Relaxed surfaces of Ta2CoB2 (P4/mbm)

Miller indices refer to the conventional cell with roughly a = 5.8 Å, c = 3.3 Å. A slab's termination, or an adsorbate's site, needn't be the most stable one. Unless it was free, the lattice is the bulk crystal's, which may come from another functional.

A (201) slab (24 B, 12 Co and 24 Ta atoms), relaxed in PBEsol:
60
Lattice="5.7129 0 0 0 8.8049 0 0 0 26.7502" pbc="T T F"
B 0.72 3.946 7.527
B 2.136 8.348 7.527
Ta 1.028 1.617 7.755
Ta 1.829 6.019 7.755
B 4.953 3.157 8.002
B 3.616 7.559 8.002
Co 2.805 3.579 8.122
Co 0.052 7.981 8.122
Ta 3.841 1.075 8.227
Ta 4.728 5.478 8.227
B 2.172 1.86 9.691
B 0.684 6.262 9.691
Ta 0.96 3.891 9.851
Ta 1.896 8.294 9.851
Co 0.037 1.245 10.105
Co 2.82 5.648 10.105
Ta 3.917 3.347 10.385
Ta 4.653 7.75 10.385
B 3.538 1.035 10.553
B 5.032 5.437 10.553
B 2.214 4.346 11.806
B 0.643 8.749 11.806
Ta 1.838 1.987 11.987
Ta 1.019 6.389 11.987
Co 5.709 3.914 12.298
Co 2.861 8.317 12.298
Ta 4.69 1.479 12.58
Ta 3.879 5.882 12.58
B 3.507 3.517 12.776
B 5.062 7.92 12.776
B 0.651 2.509 13.975
B 2.206 6.911 13.975
Ta 1.023 0.144 14.17
Ta 1.834 4.547 14.17
Co 2.852 2.112 14.453
Co 0.004 6.515 14.453
Ta 4.694 4.04 14.763
Ta 3.875 8.442 14.763
B 5.07 1.68 14.944
B 3.499 6.083 14.944
B 2.175 0.589 16.197
B 0.681 4.991 16.197
Ta 1.06 2.679 16.365
Ta 1.796 7.082 16.365
Co 5.676 0.379 16.645
Co 2.893 4.781 16.645
Ta 3.817 2.135 16.899
Ta 4.752 6.538 16.899
B 5.029 4.167 17.06
B 3.541 8.569 17.06
Ta 1.871 0.549 18.523
Ta 0.985 4.951 18.523
Co 5.661 2.448 18.629
Co 2.908 6.85 18.629
B 2.096 2.869 18.748
B 0.76 7.272 18.748
Ta 4.685 0.007 18.995
Ta 3.884 4.409 18.995
B 3.577 2.081 19.224
B 4.993 6.483 19.224

A (110) slab (24 B, 12 Co and 24 Ta atoms), relaxed in PBEsol with the first 20 atoms held:
60
Lattice="6.6998 0 0 0 8.0793 0 0 0 26.477" pbc="T T F"
Ta 1.675 6.059 11.49
Ta 5.025 6.059 11.49
Co 0 0 12.055
Co 3.35 0 12.055
Co 0 4.04 12.055
Co 3.35 4.04 12.055
Ta 1.675 2.02 12.62
Ta 5.025 2.02 12.62
B 0 6.059 13.162
B 3.35 6.059 13.162
B 0 1.107 14.074
B 3.35 1.107 14.074
B 0 2.933 14.074
B 3.35 2.933 14.074
Ta 1.675 4.605 14.074
Ta 5.025 4.605 14.074
Ta 1.675 7.514 14.074
Ta 5.025 7.514 14.074
B 0 6.059 14.987
B 3.35 6.059 14.987
Ta 1.675 2.02 7.533
Ta 5.025 2.02 7.533
Co 0 0.132 8.174
Co 3.35 0.132 8.174
Co 0 3.907 8.174
Co 3.35 3.907 8.174
Ta 1.675 6.059 8.526
Ta 5.025 6.059 8.526
B 0 2.02 9.145
B 3.35 2.02 9.145
Ta 1.675 0.559 10.048
Ta 5.025 0.559 10.048
Ta 1.675 3.48 10.048
Ta 5.025 3.48 10.048
B 0 5.174 10.003
B 3.35 5.174 10.003
B 0 6.945 10.003
B 3.35 6.945 10.003
B 0 2.02 10.972
B 3.35 2.02 10.972
Ta 1.675 2.02 15.537
Ta 5.025 2.02 15.537
Co 0 0.011 16.025
Co 3.35 0.011 16.025
Co 0 4.029 16.025
Co 3.35 4.029 16.025
Ta 1.675 6.059 16.723
Ta 5.025 6.059 16.723
B 0 2.02 17.17
B 3.35 2.02 17.17
B 0 5.1 17.896
B 3.35 5.1 17.896
B 0 7.019 17.896
B 3.35 7.019 17.896
Ta 1.675 0.571 18.184
Ta 5.025 0.571 18.184
Ta 1.675 3.468 18.184
Ta 5.025 3.468 18.184
B 0 2.02 18.882
B 3.35 2.02 18.882

A (100) slab (32 B, 16 Co and 32 Ta atoms), relaxed in PBEsol:
80
Lattice="6.6998 0 0 0 11.4259 0 0 0 26.3259" pbc="T T F"
Co 3.35 0.082 7.763
Co 3.35 5.795 7.763
B 3.35 2.278 8.341
B 3.35 7.991 8.341
B 0 2.409 8.385
B 0 8.122 8.385
Ta 1.705 3.876 8.453
Ta 4.995 3.876 8.453
Ta 1.705 9.589 8.453
Ta 4.995 9.589 8.453
Ta 1.6 1.034 9.216
Ta 5.1 1.034 9.216
Ta 1.6 6.747 9.216
Ta 5.1 6.747 9.216
B 0 4.961 9.692
B 3.35 4.988 9.689
B 0 10.674 9.692
B 3.35 10.701 9.689
Co 3.35 2.824 10.37
Co 0 2.899 10.427
Co 3.35 8.537 10.37
Co 0 8.612 10.427
B 3.35 0.667 10.934
B 3.35 6.379 10.934
B 0 0.626 10.958
B 0 6.339 10.958
Ta 1.689 4.694 11.325
Ta 5.011 4.694 11.325
Ta 1.689 10.407 11.325
Ta 5.011 10.407 11.325
Ta 1.661 1.828 12.131
Ta 5.038 1.828 12.131
Ta 1.661 7.541 12.131
Ta 5.038 7.541 12.131
B 0 3.513 12.519
B 3.35 3.492 12.495
B 0 9.226 12.519
B 3.35 9.205 12.495
Co 3.35 0.006 13.158
Co 0 5.707 13.168
Co 3.35 5.719 13.158
Co 0 11.42 13.168
B 0 2.221 13.831
B 3.35 2.199 13.807
B 0 7.933 13.831
B 3.35 7.912 13.807
Ta 1.688 3.885 14.195
Ta 5.011 3.885 14.195
Ta 1.688 9.598 14.195
Ta 5.011 9.598 14.195
Ta 1.661 1.018 15.001
Ta 5.039 1.018 15.001
Ta 1.661 6.731 15.001
Ta 5.039 6.731 15.001
B 0 5.046 15.392
B 3.35 5.086 15.368
B 0 10.759 15.392
B 3.35 10.799 15.368
Co 3.35 2.814 15.899
Co 3.35 8.527 15.899
Co 0 2.888 15.956
Co 0 8.601 15.956
B 0 0.724 16.637
B 3.35 0.752 16.634
B 0 6.437 16.637
B 3.35 6.465 16.634
Ta 1.75 4.679 17.11
Ta 4.95 4.679 17.11
Ta 1.75 10.392 17.11
Ta 4.95 10.392 17.11
Ta 1.645 1.837 17.873
Ta 5.055 1.837 17.873
B 3.35 3.304 17.942
Ta 1.645 7.55 17.873
Ta 5.055 7.55 17.873
B 3.35 9.017 17.942
B 0 3.435 17.985
B 0 9.148 17.985
Co 0 5.63 18.563
Co 0 11.343 18.563

A (211) slab (48 B, 24 Co and 48 Ta atoms), relaxed in PBEsol:
120
Lattice="8.8049 0 0 -3.7068 12.2249 0 0 0 27.089" pbc="T T F"
Co -2.939 11.081 7.828
Ta 0.862 4.169 8.227
B 7.379 4.476 8.192
Ta 3.417 10.261 8.225
B 1.116 10.576 8.186
B 6.245 7.58 8.343
B 3.708 1.517 8.356
Ta -0.972 9.464 8.425
Ta 5.314 3.346 8.471
B 5.428 9.092 8.495
Ta 1.355 1.258 8.59
Co 7.664 2.351 8.607
Ta 3.912 7.372 8.601
Co 1.418 8.454 8.592
B 8.043 0.176 8.703
B 2.838 2.998 8.667
Ta 5.696 0.469 8.846
B 1.775 6.283 8.784
Ta -0.55 6.582 8.846
Co 5.805 5.719 9.318
Co -0.481 11.834 9.257
Ta 3.329 4.903 9.978
Ta -2.929 10.99 10.136
B 0.996 5.361 10.183
B 3.526 11.464 10.198
B 6.206 2.303 10.314
B -0.065 8.407 10.31
Ta 1.483 10.275 10.446
Co 1.426 3.091 10.54
Ta -1.038 4.159 10.452
Ta 3.856 2.033 10.615
Ta -2.408 8.151 10.603
Co 3.939 9.237 10.551
B 5.375 3.872 10.723
B -0.882 9.971 10.712
B 1.801 0.871 10.825
B 4.351 6.993 10.814
Ta 8.268 1.27 10.854
Ta 2.01 7.392 10.858
Co 5.779 0.409 11.473
Co -0.484 6.526 11.486
Ta 5.893 5.689 12.131
Ta -0.374 11.806 12.114
B 0.97 0.005 12.203
B 3.526 6.094 12.162
B -0.039 3.081 12.312
B 2.509 9.199 12.294
Ta 1.494 4.936 12.439
Co 3.934 3.874 12.523
Ta 4.028 11.057 12.467
Ta 6.404 2.795 12.621
Ta 0.145 8.9 12.609
Co -2.295 9.984 12.576
B -0.877 4.646 12.767
B 1.662 10.767 12.761
B 4.361 1.629 12.869
Ta 1.993 2.04 12.912
B -1.899 7.744 12.867
Ta 4.544 8.15 12.899
Co 8.341 1.196 13.543
Co 2.089 7.306 13.546
Ta 5.886 0.352 14.19
B 3.524 0.759 14.222
Ta -0.367 6.462 14.177
B 6.069 6.874 14.22
B 2.503 3.857 14.322
B 5.062 9.96 14.328
Ta 4.026 5.708 14.468
Co 0.214 10.743 14.513
Ta -2.227 11.827 14.481
Co 6.496 4.628 14.566
Ta 2.696 9.67 14.622
Ta 0.131 3.566 14.651
B 1.664 5.421 14.777
B 4.214 11.528 14.795
B 6.904 2.408 14.927
B 0.655 8.497 14.886
Ta 4.537 2.813 14.958
Ta -1.708 8.921 14.975
Co 2.109 1.976 15.603
Co 4.651 8.093 15.616
Ta 8.42 1.11 16.232
Ta 2.163 7.232 16.235
B 6.079 1.509 16.275
B -0.176 7.631 16.264
B 5.055 4.63 16.366
B -1.2 10.756 16.377
Ta 4.033 0.351 16.486
Co 0.2 5.411 16.549
Ta 6.574 6.469 16.474
Co 2.784 11.49 16.538
Ta 2.663 4.344 16.637
Ta 5.24 10.453 16.643
B 1.69 0.095 16.779
B 4.225 6.199 16.775
B 0.63 3.141 16.906
B 3.198 9.263 16.89
Ta 0.847 9.737 16.953
Ta 7.101 3.6 17.112
Co 4.625 2.783 17.771
Co -1.6 8.894 17.832
Ta 2.176 1.921 18.243
Ta 4.734 8.033 18.243
B -0.149 2.219 18.305
B -1.212 5.504 18.422
B 2.387 8.327 18.386
Co 0.208 0.048 18.497
Ta 6.519 1.131 18.488
Co 2.766 6.152 18.482
Ta 0.27 7.245 18.499
Ta 5.116 5.157 18.618
B 1.297 11.635 18.591
B 4.186 0.922 18.746
B -2.083 6.986 18.733
Ta -1.109 11.264 18.664
B 3.051 4.026 18.897
Ta 0.764 4.333 18.863
B 5.608 10.151 18.903
Ta 3.307 10.466 18.864
Co 0.857 9.646 19.26

A (210) slab (40 B, 20 Co and 40 Ta atoms), relaxed in PBEsol:
100
Lattice="6.6998 0 0 0 12.7745 0 0 0 27.6745" pbc="T T F"
Co 3.35 12.744 7.753
B 0 10.396 7.993
B 3.35 10.533 7.95
B 0 7.271 8.105
B 3.35 7.264 8.101
Ta 1.685 8.847 8.203
Ta 5.015 8.847 8.203
Ta 1.762 1.81 8.643
Ta 4.938 1.81 8.643
Ta 1.672 5.872 8.755
Ta 5.028 5.872 8.755
Co 3.35 3.731 8.949
Co 0 3.75 8.905
Ta 1.59 11.585 9.095
Ta 5.11 11.585 9.095
B 0 9.833 9.626
B 3.35 9.933 9.592
B 0 0.437 9.728
B 3.35 0.377 9.764
Co 0 7.644 10.106
Co 3.35 7.656 10.096
B 0 2.107 10.304
B 3.35 2.105 10.366
B 0 5.454 10.385
B 3.35 5.453 10.384
Ta 1.658 3.728 10.838
Ta 5.041 3.728 10.838
Ta 1.683 9.4 11.176
Ta 5.017 9.4 11.176
Co 0 11.481 11.297
Co 3.35 11.479 11.268
Ta 1.658 0.798 11.374
Ta 5.042 0.798 11.374
Ta 1.679 6.482 11.732
Ta 5.021 6.482 11.732
B 0 4.843 12.172
B 3.35 4.835 12.168
B 0 8.068 12.28
B 3.35 8.07 12.279
Co 0 2.578 12.556
Co 3.35 2.568 12.554
B 0 9.813 12.869
B 3.35 9.811 12.867
B 0 0.285 12.979
B 3.35 0.291 12.966
Ta 1.68 11.397 13.386
Ta 5.02 11.397 13.386
Ta 1.676 4.294 13.747
Ta 5.024 4.294 13.747
Co 0 6.391 13.837
Co 3.35 6.384 13.837
Ta 1.674 8.481 13.928
Ta 5.026 8.481 13.928
Ta 1.67 1.377 14.289
Ta 5.03 1.377 14.289
B 0 12.484 14.709
B 3.35 12.49 14.696
B 0 2.964 14.807
B 3.35 2.962 14.806
Co 0 10.206 15.122
Co 3.35 10.196 15.119
B 0 4.705 15.396
B 3.35 4.707 15.395
B 0 7.94 15.507
B 3.35 7.931 15.502
Ta 1.67 6.292 15.943
Ta 5.029 6.292 15.943
Ta 1.692 11.976 16.301
Ta 5.008 11.976 16.301
Co 0 1.295 16.407
Co 3.35 1.293 16.378
Ta 1.667 3.374 16.499
Ta 5.033 3.374 16.499
Ta 1.691 9.047 16.837
Ta 5.008 9.047 16.837
B 0 7.322 17.291
B 3.35 7.321 17.29
B 0 10.67 17.31
B 3.35 10.667 17.371
Co 0 5.118 17.579
Co 3.35 5.131 17.569
B 3.35 12.337 17.947
B 0 12.397 17.912
B 3.35 2.942 18.048
B 0 2.841 18.082
Ta 1.76 1.189 18.58
Ta 4.94 1.189 18.58
Co 0 9.044 18.727
Co 3.35 9.024 18.769
Ta 1.678 6.904 18.92
Ta 5.021 6.904 18.92
Ta 1.589 10.965 19.032
Ta 5.111 10.965 19.032
Ta 1.665 3.928 19.471
Ta 5.035 3.928 19.471
B 0 5.511 19.573
B 3.35 5.504 19.57
B 0 2.242 19.724
B 3.35 2.379 19.681
Co 0 0.031 19.923

A (310) slab (48 B, 24 Co and 48 Ta atoms), relaxed in PBEsol:
120
Lattice="6.6998 0 0 0 18.0659 0 0 0 24.923" pbc="T T F"
Ta 1.675 8.782 7.628
Ta 5.025 8.782 7.628
Ta 1.675 5.775 7.697
Ta 5.025 5.775 7.697
B 0 14.343 7.801
B 3.35 14.343 7.801
B 0 4.259 7.99
B 3.35 4.259 7.99
Co 0 10.685 8.117
Co 3.35 10.685 8.117
Ta 1.675 15.895 8.126
Ta 5.025 15.895 8.126
B 0 17.591 8.122
B 3.35 17.591 8.122
Co 0 1.849 8.158
Co 3.35 1.849 8.158
Ta 1.675 12.856 8.251
Ta 5.025 12.856 8.251
B 0 7.224 8.505
B 3.35 7.224 8.505
Ta 1.675 3.384 9.291
Ta 5.025 3.384 9.291
B 0 8.875 9.285
B 3.35 8.875 9.285
Ta 1.675 0.381 9.443
Ta 5.025 0.381 9.443
B 0 16.744 9.666
B 3.35 16.744 9.666
Co 0 5.444 9.819
Co 3.35 5.444 9.819
B 0 12.205 9.804
B 3.35 12.205 9.804
Co 0 14.435 9.831
Co 3.35 14.435 9.831
Ta 1.675 10.427 10
Ta 5.025 10.427 10
Ta 1.675 7.452 10.16
Ta 5.025 7.452 10.16
B 0 1.867 10.298
B 3.35 1.867 10.298
B 0 3.533 11.079
B 3.35 3.533 11.079
Ta 1.675 15.996 11.156
Ta 5.025 15.996 11.156
Ta 1.675 13.035 11.289
Ta 5.025 13.035 11.289
B 0 11.349 11.492
B 3.35 11.349 11.492
B 0 6.714 11.64
B 3.35 6.714 11.64
Co 0 9.057 11.553
Co 3.35 9.057 11.553
Co 0 18.054 11.579
Co 3.35 18.054 11.579
Ta 1.675 5.014 11.831
Ta 5.025 5.014 11.831
Ta 1.675 2.066 11.936
Ta 5.025 2.066 11.936
B 0 14.528 12.052
B 3.35 14.528 12.052
B 0 16.184 12.871
B 3.35 16.184 12.871
Ta 1.675 10.58 12.987
Ta 5.025 10.58 12.987
Ta 1.675 7.632 13.092
Ta 5.025 7.632 13.092
B 0 5.932 13.283
B 3.35 5.932 13.283
Co 0 12.658 13.344
Co 3.35 12.658 13.344
B 0 1.297 13.431
B 3.35 1.297 13.431
Co 0 3.589 13.37
Co 3.35 3.589 13.37
Ta 1.675 17.677 13.634
Ta 5.025 17.677 13.634
B 0 9.113 13.844
B 3.35 9.113 13.844
Ta 1.675 14.716 13.767
Ta 5.025 14.716 13.767
B 0 10.779 14.625
B 3.35 10.779 14.625
Ta 1.675 5.194 14.763
Ta 5.025 5.194 14.763
Ta 1.675 2.219 14.923
Ta 5.025 2.219 14.923
B 0 0.441 15.119
B 3.35 0.441 15.119
Co 0 7.202 15.104
Co 3.35 7.202 15.104
Co 0 16.277 15.092
Co 3.35 16.277 15.092
B 0 13.968 15.257
B 3.35 13.968 15.257
Ta 1.675 12.265 15.48
Ta 5.025 12.265 15.48
B 0 3.771 15.638
B 3.35 3.771 15.638
Ta 1.675 9.262 15.632
Ta 5.025 9.262 15.632
B 0 5.422 16.418
B 3.35 5.422 16.418
Ta 1.675 17.857 16.672
Ta 5.025 17.857 16.672
Co 0 1.961 16.806
Co 3.35 1.961 16.806
Co 0 10.797 16.765
Co 3.35 10.797 16.765
B 0 13.121 16.802
B 3.35 13.121 16.802
Ta 1.675 14.818 16.797
Ta 5.025 14.818 16.797
B 0 8.388 16.933
B 3.35 8.388 16.933
B 0 16.369 17.122
B 3.35 16.369 17.122
Ta 1.675 6.871 17.226
Ta 5.025 6.871 17.226
Ta 1.675 3.864 17.295
Ta 5.025 3.864 17.295

A (301) slab (56 B, 28 Co and 56 Ta atoms), relaxed in PBEsol:
140
Lattice="5.7129 0 0 0 23.1202 0 0 0 26.4886" pbc="T T F"
Ta 1.788 1.076 7.61
Ta 1.817 12.546 7.638
Co 5.642 2.827 7.662
B 0.737 10.559 7.819
B 0.762 22.133 7.803
Ta 4.712 0.607 8.225
B 3.428 2.513 8.156
Ta 4.73 12.238 8.246
B 3.324 14.039 8.23
Ta 1.019 8.325 8.45
Co 2.79 10.284 8.412
Ta 1.056 19.888 8.414
Co 2.804 21.864 8.402
B 2.1 6.272 8.624
B 4.986 9.908 8.592
B 2.105 17.82 8.606
B 5.03 21.434 8.599
Ta 3.833 7.89 9.039
Ta 3.842 19.447 9.022
Ta 1.843 3.949 9.097
Ta 1.854 15.522 9.102
Co 0.037 5.912 9.21
Co 0.049 17.509 9.231
B 0.681 1.85 9.428
B 0.701 13.401 9.421
B 3.518 5.584 9.464
B 3.527 17.136 9.455
Ta 4.692 15.083 9.746
Ta 4.661 3.554 9.827
Co 2.859 1.431 9.974
Co 2.817 12.995 10.021
Ta 0.984 11.106 10.08
Ta 0.994 22.666 10.06
B 2.191 20.625 10.245
B 2.181 9.076 10.264
B 5.042 1.208 10.498
B 5.047 12.795 10.471
Ta 3.893 10.699 10.675
Ta 3.905 22.231 10.67
Co 0.005 8.706 10.806
Co 0.014 20.228 10.761
Ta 1.844 6.777 10.875
Ta 1.863 18.331 10.863
B 0.693 4.725 11.042
B 0.699 16.275 11.019
B 3.517 8.43 11.324
B 3.522 19.978 11.305
Ta 4.678 6.367 11.48
Co 2.876 15.951 11.534
Ta 4.68 17.914 11.474
Ta 1.032 2.464 11.638
Co 2.855 4.408 11.591
Ta 1.031 14.023 11.635
B 2.227 0.41 11.86
B 2.218 11.971 11.881
B 5.071 4.094 12.136
B 5.065 15.645 12.086
Ta 3.895 13.625 12.342
Co 5.709 0.089 12.425
Ta 3.89 2.068 12.359
Co 5.7 11.652 12.438
Ta 1.839 9.691 12.523
Ta 1.84 21.24 12.496
B 0.64 7.648 12.702
B 0.651 19.193 12.688
B 3.507 11.337 12.996
B 3.508 22.886 12.985
Co 2.856 7.327 13.247
Ta 4.692 9.312 13.206
Co 2.858 18.883 13.242
Ta 4.701 20.854 13.178
Ta 1.013 5.355 13.311
Ta 1.022 16.898 13.283
B 2.206 3.323 13.504
B 2.206 14.873 13.493
B 5.062 7.017 13.8
B 5.073 18.562 13.787
Ta 3.873 4.97 13.993
Ta 3.875 16.518 13.965
Ta 1.824 1.021 14.129
Co 0.005 3 14.064
Ta 1.819 12.585 14.147
Co 0.013 14.558 14.051
B 0.648 10.565 14.403
B 0.643 22.116 14.353
B 3.487 2.679 14.629
B 3.495 14.239 14.608
Ta 4.682 0.625 14.851
Ta 4.682 12.187 14.854
Co 2.859 21.801 14.897
Ta 1.033 8.296 15.015
Co 2.838 10.259 14.955
Ta 1.035 19.842 15.009
B 2.191 6.232 15.183
B 2.197 17.78 15.165
B 5.02 21.484 15.447
B 5.015 9.934 15.469
Ta 3.851 7.879 15.626
Ta 3.869 19.433 15.614
Co 5.7 5.982 15.728
Co 5.709 17.504 15.683
Ta 1.808 3.979 15.819
Ta 1.82 15.511 15.813
B 0.671 1.882 15.991
B 0.666 13.415 16.018
B 3.522 5.585 16.243
B 3.533 17.134 16.225
Ta 4.72 3.543 16.429
Ta 4.73 15.104 16.409
Co 2.854 1.657 16.514
Co 2.896 13.217 16.469
Ta 1.021 11.127 16.743
Ta 1.052 22.656 16.661
B 2.187 9.075 17.033
B 2.195 20.625 17.025
B 5.032 1.24 17.06
B 5.013 12.809 17.068
Co 5.664 8.701 17.258
Co 5.676 20.298 17.278
Ta 3.859 10.689 17.386
Ta 3.87 22.261 17.392
Ta 1.871 6.763 17.466
Ta 1.881 18.32 17.45
B 0.683 4.776 17.89
B 3.609 8.39 17.883
B 0.727 16.301 17.896
B 3.613 19.938 17.865
Ta 4.694 17.884 18.039
Co 2.909 4.347 18.088
Ta 4.657 6.323 18.075
Co 2.924 15.926 18.076
Ta 0.984 13.971 18.243
B 2.285 0.577 18.332
Ta 1.002 2.483 18.264
B 2.39 12.171 18.26
B 4.952 4.078 18.686
B 4.976 15.65 18.67
Co 0.072 0.264 18.826
Ta 3.925 2.014 18.879
Ta 3.896 13.664 18.851
